Relaxed surfaces of Zn2V2O7 (C2/c)

Miller indices refer to the conventional cell with roughly a = 7.5 Å, b = 8.3 Å, c = 10.1 Å, beta = 111.6°. A slab's termination, or an adsorbate's site, needn't be the most stable one. Unless it was free, the lattice is the bulk crystal's, which may come from another functional.

A (11-1) slab (28 O, 8 V and 8 Zn atoms), relaxed in r2SCAN:
44
Lattice="5.5693 0 0 2.5142 9.7929 0 0 0 24.2988" pbc="T T F"
O 5.987 7.119 7.362
O 3.357 9.678 7.37
O 4.645 2.165 7.545
O 2.356 5.026 7.746
Zn 4.624 8.359 7.746
Zn 3.816 3.801 8.171
V 5.55 0.993 8.37
V 6.639 5.92 8.397
O 5.362 4.893 8.919
O 1.257 1.881 9.254
O 4.594 0.216 9.514
O 4.241 7.931 9.58
O 7.275 6.732 9.828
O 3.521 3.265 10.079
V 2.089 2.505 10.653
V 3.165 7.314 10.673
Zn 4.938 4.409 10.953
Zn 4.174 0.01 11.422
O 1.096 3.635 11.367
O 3.936 6.014 11.472
O 2.502 1.204 11.701
O 2.75 8.538 11.788
O 5.333 1.255 12.51
O 5.581 8.589 12.598
O 4.147 3.779 12.827
O 6.988 6.157 12.932
Zn 3.91 9.783 12.877
Zn 3.146 5.384 13.346
V 4.918 2.479 13.625
V 5.994 7.288 13.646
O 4.563 6.528 14.22
O 0.808 3.06 14.471
O 3.842 1.862 14.718
O 3.49 9.577 14.784
O 6.827 7.912 15.045
O 2.721 4.9 15.38
V 1.445 3.873 15.902
V 2.533 8.8 15.929
Zn 4.268 5.992 16.128
Zn 3.46 1.433 16.553
O 5.728 4.767 16.553
O 3.438 7.628 16.754
O 4.726 0.115 16.928
O 2.096 2.674 16.937

A (11-1) slab with H added as an adsorbate (1 H, 28 O, 8 V and 8 Zn atoms, net moment 1 μB), relaxed in r2SCAN with the first 28 atoms held:
45
Lattice="5.5693 0 0 2.5142 9.7929 0 0 0 24.2988" pbc="T T F"
O 5.987 7.119 6.112
O 3.357 9.678 6.12
O 4.645 2.165 6.295
O 2.356 5.026 6.496
Zn 4.624 8.359 6.496
Zn 3.816 3.801 6.921
V 5.55 0.993 7.12
V 6.639 5.92 7.147
O 5.362 4.893 7.669
O 1.257 1.881 8.004
O 4.594 0.216 8.264
O 4.241 7.931 8.33
O 7.275 6.732 8.578
O 3.521 3.265 8.829
V 2.089 2.505 9.403
V 3.165 7.314 9.423
Zn 4.938 4.409 9.703
O 1.096 3.635 10.117
Zn 4.174 0.01 10.172
O 3.936 6.014 10.222
O 2.502 1.204 10.451
O 2.75 8.538 10.538
O 5.333 1.255 11.26
O 5.581 8.589 11.348
O 4.147 3.779 11.577
Zn 3.91 9.783 11.627
O 6.988 6.157 11.682
Zn 3.146 5.384 12.096
V 4.836 2.443 12.401
V 5.996 7.285 12.376
O 4.559 6.59 13.018
O 3.634 1.791 13.336
O 6.174 2.99 13.366
O 7.018 7.964 13.625
O 3.776 9.707 13.767
O 2.641 4.929 14.117
Zn 2.778 0.852 14.732
V 1.285 4.011 14.711
V 2.521 8.848 14.686
Zn 4.089 6.045 14.899
O 5.567 4.904 15.362
O 4.47 0.031 15.499
O 3.294 7.681 15.631
O 1.92 2.414 15.659
H 2.195 2.547 16.57

A (11-1) slab (28 O, 8 V and 8 Zn atoms), relaxed in r2SCAN with the first 28 atoms held:
44
Lattice="5.5693 0 0 2.5142 9.7929 0 0 0 24.2988" pbc="T T F"
O 5.987 7.119 6.112
O 3.357 9.678 6.12
O 4.645 2.165 6.295
O 2.356 5.026 6.496
Zn 4.624 8.359 6.496
Zn 3.816 3.801 6.921
V 5.55 0.993 7.12
V 6.639 5.92 7.147
O 5.362 4.893 7.669
O 1.257 1.881 8.004
O 4.594 0.216 8.264
O 4.241 7.931 8.33
O 7.275 6.732 8.578
O 3.521 3.265 8.829
V 2.089 2.505 9.403
V 3.165 7.314 9.423
Zn 4.938 4.409 9.703
O 1.096 3.635 10.117
Zn 4.174 0.01 10.172
O 3.936 6.014 10.222
O 2.502 1.204 10.451
O 2.75 8.538 10.538
O 5.333 1.255 11.26
O 5.581 8.589 11.348
O 4.147 3.779 11.577
Zn 3.91 9.783 11.627
O 6.988 6.157 11.682
Zn 3.146 5.384 12.096
V 4.916 2.487 12.375
V 6.021 7.3 12.389
O 4.592 6.587 13.025
O 0.803 3.128 13.142
O 3.857 1.868 13.465
O 7.085 8 13.582
O 3.838 9.781 13.785
O 2.72 4.902 14.129
V 1.395 3.881 14.627
V 2.591 8.862 14.677
Zn 2.839 0.973 14.825
Zn 4.196 5.98 14.914
O 5.701 4.802 15.29
O 4.517 0.008 15.496
O 1.921 2.576 15.55
O 3.367 7.659 15.569

A (11-1) slab (28 O, 8 V and 8 Zn atoms), relaxed in HSE06+D4 with the first 28 atoms held:
44
Lattice="5.5693 0 0 2.5142 9.7929 0 0 0 24.2988" pbc="T T F"
O 5.987 7.119 6.112
O 3.357 9.678 6.12
O 4.645 2.165 6.295
O 2.356 5.026 6.496
Zn 4.624 8.359 6.496
Zn 3.816 3.801 6.921
V 5.55 0.993 7.12
V 6.639 5.92 7.147
O 5.362 4.893 7.669
O 1.257 1.881 8.004
O 4.594 0.216 8.264
O 4.241 7.931 8.33
O 7.275 6.732 8.578
O 3.521 3.265 8.829
V 2.089 2.505 9.403
V 3.165 7.314 9.423
Zn 4.938 4.409 9.703
O 1.096 3.635 10.117
Zn 4.174 0.01 10.172
O 3.936 6.014 10.222
O 2.502 1.204 10.451
O 2.75 8.538 10.538
O 5.333 1.255 11.26
O 5.581 8.589 11.348
O 4.147 3.779 11.577
Zn 3.91 9.783 11.627
O 6.988 6.157 11.682
Zn 3.146 5.384 12.096
V 4.918 2.483 12.351
V 5.999 7.285 12.373
O 4.586 6.53 12.957
O 0.79 3.07 13.196
O 3.856 1.874 13.435
O 3.48 9.567 13.545
O 6.828 7.913 13.753
O 2.706 4.887 14.12
V 1.433 3.87 14.621
V 2.517 8.79 14.657
Zn 4.257 5.986 14.855
Zn 3.437 1.42 15.259
O 5.737 4.754 15.275
O 3.405 7.63 15.48
O 4.702 0.089 15.639
O 2.068 2.673 15.637

A (11-1) slab with H added as an adsorbate (1 H, 28 O, 8 V and 8 Zn atoms, net moment 1 μB), relaxed in HSE06+D4 with the first 28 atoms held:
45
Lattice="5.5693 0 0 2.5142 9.7929 0 0 0 24.2988" pbc="T T F"
O 5.987 7.119 6.112
O 3.357 9.678 6.12
O 4.645 2.165 6.295
O 2.356 5.026 6.496
Zn 4.624 8.359 6.496
Zn 3.816 3.801 6.921
V 5.55 0.993 7.12
V 6.639 5.92 7.147
O 5.362 4.893 7.669
O 1.257 1.881 8.004
O 4.594 0.216 8.264
O 4.241 7.931 8.33
O 7.275 6.732 8.578
O 3.521 3.265 8.829
V 2.089 2.505 9.403
V 3.165 7.314 9.423
Zn 4.938 4.409 9.703
O 1.096 3.635 10.117
Zn 4.174 0.01 10.172
O 3.936 6.014 10.222
O 2.502 1.204 10.451
O 2.75 8.538 10.538
O 5.333 1.255 11.26
O 5.581 8.589 11.348
O 4.147 3.779 11.577
Zn 3.91 9.783 11.627
O 6.988 6.157 11.682
Zn 3.146 5.384 12.096
V 4.849 2.454 12.378
V 6.011 7.29 12.356
O 4.599 6.6 13.006
O 3.68 1.804 13.323
O 6.18 2.999 13.322
O 7.034 7.977 13.583
O 3.776 9.704 13.763
O 2.644 4.927 14.104
Zn 2.782 0.868 14.7
V 1.289 4.016 14.68
V 2.524 8.845 14.658
Zn 4.101 6.037 14.88
O 5.578 4.882 15.345
O 4.49 0.015 15.467
O 1.928 2.434 15.629
O 3.283 7.69 15.595
H 2.192 2.565 16.54
